Relaxed structures: Fm-3m Ag(110) on P21/c Ca3WO6(10-1)

4 cells of Ag(110) on 1 of Ca3WO6(10-1), with [1-10] along [010]; the film is strained by +0.7% and −2.4% in the plane and +1.4% along its normal. The learned potential PET-MAD placed the film on the substrate, for up to three pairs of terminations. DFT then relaxed up to 6 Å on each side of the interface, with the rest of the substrate held and the rest of the film rigid, and the same atoms of each slab alone.

The interface (Ag32Ca21O42W7), relaxed in r2SCAN+rVV10:
102
Lattice="5.8114 0 0 0 7.9672 0 0 0 44.8" pbc="T T F"
O 2.368 0.065 7.121
O 1.776 3.937 7.339
O 5.519 5.626 7.305
O 5.461 2.254 7.719
Ca 3.144 6.053 7.763
Ca 0.334 7.88 7.79
Ca 3.102 1.992 7.873
W 0.11 4.008 8.111
O 4.145 4.223 8.931
O 4.168 7.486 9.359
O 0.798 4.117 9.807
O 1.391 7.255 9.821
O 2.544 1.683 10.104
Ca 5.475 5.964 10.746
W 2.931 7.864 10.748
Ca 2.905 3.92 10.771
Ca 0.384 1.937 11.05
O 3.233 6.092 11.452
O 4.498 0.532 11.763
O 4.763 3.485 12.018
O 1.89 0.329 12.364
O 1.604 3.344 12.635
O 0.311 5.707 12.913
Ca 3.253 1.875 13.46
W 0 3.916 13.552
Ca 2.558 5.956 13.644
Ca 0 7.899 13.552
O 5.5 2.125 14.191
O 4.208 4.488 14.469
O 3.922 7.502 14.741
O 1.016 4.33 15.123
O 1.302 7.344 15.394
O 2.595 1.74 15.672
Ca 5.464 5.876 16.219
Ca 2.906 3.933 16.311
W 2.906 7.916 16.311
Ca 0.348 1.99 16.403
O 3.217 6.125 16.95
O 4.51 0.521 17.228
O 4.796 3.536 17.5
O 1.89 0.363 17.881
O 1.604 3.378 18.153
O 0.311 5.741 18.431
Ca 3.253 1.909 18.978
W 0 3.95 19.07
Ca 0 7.933 19.07
Ca 2.558 5.99 19.162
O 5.5 2.159 19.709
O 4.208 4.522 19.988
O 3.922 7.536 20.259
O 1.058 4.399 20.61
O 1.3 7.408 20.899
O 2.643 1.776 21.203
Ca 5.492 5.958 21.696
Ca 0.387 1.77 21.815
Ca 2.915 3.944 21.838
W 2.929 7.952 21.884
O 3.233 6.147 22.495
O 4.552 0.47 22.726
O 5.06 3.616 22.72
O 1.784 0.424 23.333
O 1.818 3.732 23.845
O 0.291 5.758 24.267
W 5.755 3.891 24.354
Ca 2.659 5.891 24.734
Ca 5.549 7.951 24.717
Ca 2.63 1.9 25.049
O 0.208 2.208 25.08
O 4.186 4.14 25.289
O 3.484 7.834 25.543
Ag 1.312 3.902 27.585
Ag 4.215 3.882 27.594
Ag 1.349 7.794 27.617
Ag 4.246 7.81 27.61
Ag 2.773 1.885 28.943
Ag 5.697 1.861 28.939
Ag 2.776 5.83 29.016
Ag 5.693 5.851 28.989
Ag 4.238 7.851 30.449
Ag 1.317 3.841 30.483
Ag 4.253 3.843 30.45
Ag 1.346 7.858 30.474
Ag 2.791 1.866 31.923
Ag 5.693 1.86 31.927
Ag 2.789 5.847 31.92
Ag 5.696 5.852 31.924
Ag 1.337 3.857 33.405
Ag 4.243 3.857 33.405
Ag 1.337 7.841 33.405
Ag 4.243 7.841 33.405
Ag 2.794 1.865 34.853
Ag 5.7 1.865 34.853
Ag 2.794 5.848 34.853
Ag 5.7 5.848 34.853
Ag 1.34 3.857 36.355
Ag 4.246 3.857 36.355
Ag 1.34 7.84 36.355
Ag 4.246 7.84 36.355
Ag 2.791 1.864 37.713
Ag 5.696 1.864 37.713
Ag 2.791 5.848 37.713
Ag 5.696 5.848 37.713

The strained slab of Fm-3m Ag(110) alone (Ag32), relaxed in r2SCAN+rVV10:
32
Lattice="5.8114 0 0 0 7.9672 0 0 0 24" pbc="T T F"
Ag 1.343 3.872 6.957
Ag 4.251 3.873 6.956
Ag 1.345 7.832 6.957
Ag 4.252 7.831 6.955
Ag 2.799 1.868 8.304
Ag 5.705 1.865 8.301
Ag 2.8 5.85 8.33
Ag 5.706 5.853 8.33
Ag 1.348 3.854 9.825
Ag 4.258 3.851 9.825
Ag 1.352 7.848 9.826
Ag 4.255 7.849 9.824
Ag 2.802 1.868 11.271
Ag 5.709 1.867 11.266
Ag 2.802 5.85 11.269
Ag 5.708 5.852 11.269
Ag 1.347 3.86 12.737
Ag 4.253 3.86 12.737
Ag 1.347 7.843 12.737
Ag 4.253 7.843 12.737
Ag 2.804 1.867 14.184
Ag 5.71 1.867 14.184
Ag 2.804 5.851 14.184
Ag 5.71 5.851 14.184
Ag 1.35 3.859 15.687
Ag 4.256 3.859 15.687
Ag 1.35 7.843 15.687
Ag 4.256 7.843 15.687
Ag 2.801 1.867 17.045
Ag 5.706 1.867 17.045
Ag 2.801 5.851 17.045
Ag 5.706 5.851 17.045

The interface (Ag32Ca21O42W7), relaxed in r2SCAN+rVV10:
102
Lattice="5.8114 0 0 0 7.9672 0 0 0 44.8" pbc="T T F"
O 4.679 3.481 6.981
O 1.676 3.552 7.588
O 0.28 5.779 7.95
W 0.022 3.929 8.25
Ca 3.292 2.327 8.52
Ca 5.709 7.863 8.591
Ca 2.484 5.66 8.777
O 5.578 2.057 8.98
O 3.703 7.559 9.433
O 4.195 4.346 9.467
O 1.029 4.245 10.076
O 1.217 7.358 10.314
O 2.586 1.754 10.611
Ca 5.485 5.728 11.094
Ca 0.319 2.082 11.184
W 2.876 7.927 11.187
Ca 2.878 3.923 11.299
O 3.211 6.125 11.769
O 4.505 0.484 12.031
O 4.776 3.496 12.429
O 1.89 0.329 12.773
O 1.604 3.344 13.044
O 0.311 5.707 13.322
Ca 3.253 1.875 13.869
W 0 3.916 13.962
Ca 0 7.899 13.962
Ca 2.558 5.956 14.054
O 5.5 2.125 14.601
O 4.208 4.488 14.879
O 3.922 7.502 15.15
O 1.016 4.33 15.532
O 1.302 7.344 15.803
O 2.595 1.74 16.081
Ca 5.464 5.876 16.628
Ca 2.906 3.933 16.721
W 2.906 7.916 16.721
Ca 0.348 1.99 16.813
O 3.217 6.125 17.36
O 4.51 0.521 17.638
O 4.796 3.536 17.909
O 1.89 0.363 18.291
O 1.604 3.378 18.562
O 0.311 5.741 18.84
Ca 3.253 1.909 19.387
W 0 3.95 19.48
Ca 0 7.933 19.48
Ca 2.558 5.99 19.572
O 5.5 2.159 20.119
O 4.208 4.522 20.397
O 3.922 7.536 20.668
O 1.03 4.396 21.01
O 1.277 7.377 21.355
O 2.608 1.724 21.629
Ca 2.91 3.912 22.116
Ca 5.464 5.847 22.183
W 2.893 7.896 22.251
Ca 0.325 1.967 22.385
O 3.183 6.09 22.805
O 4.478 0.454 23.262
O 4.778 3.566 23.34
O 1.876 0.348 23.864
O 1.598 3.455 23.918
O 0.242 5.773 24.396
Ca 3.225 2.074 24.697
Ca 2.516 5.572 24.898
W 5.756 3.937 25.02
Ca 0.036 7.902 25.129
O 5.469 2.101 25.475
O 4.167 4.384 25.853
O 1.157 4.252 26.375
Ag 4.332 2.146 27.747
Ag 1.457 2.176 27.731
Ag 4.285 6.08 27.698
Ag 1.377 6.095 27.791
Ag 2.855 0.132 28.981
Ag 5.767 0.125 29.02
Ag 2.878 4.109 29.22
Ag 5.754 4.106 29.235
Ag 1.402 2.077 30.61
Ag 4.312 2.068 30.609
Ag 1.415 6.129 30.637
Ag 4.304 6.144 30.601
Ag 2.859 0.125 32.064
Ag 5.76 0.122 32.073
Ag 2.859 4.1 32.089
Ag 5.758 4.106 32.088
Ag 1.403 2.114 33.553
Ag 4.308 2.114 33.553
Ag 1.403 6.098 33.553
Ag 4.308 6.098 33.553
Ag 2.86 0.122 35
Ag 5.766 0.122 35
Ag 2.86 4.105 35
Ag 5.766 4.105 35
Ag 1.406 2.114 36.503
Ag 4.311 2.114 36.503
Ag 1.406 6.097 36.503
Ag 4.311 6.097 36.503
Ag 2.856 0.122 37.861
Ag 5.762 0.122 37.861
Ag 2.856 4.105 37.861
Ag 5.762 4.105 37.861
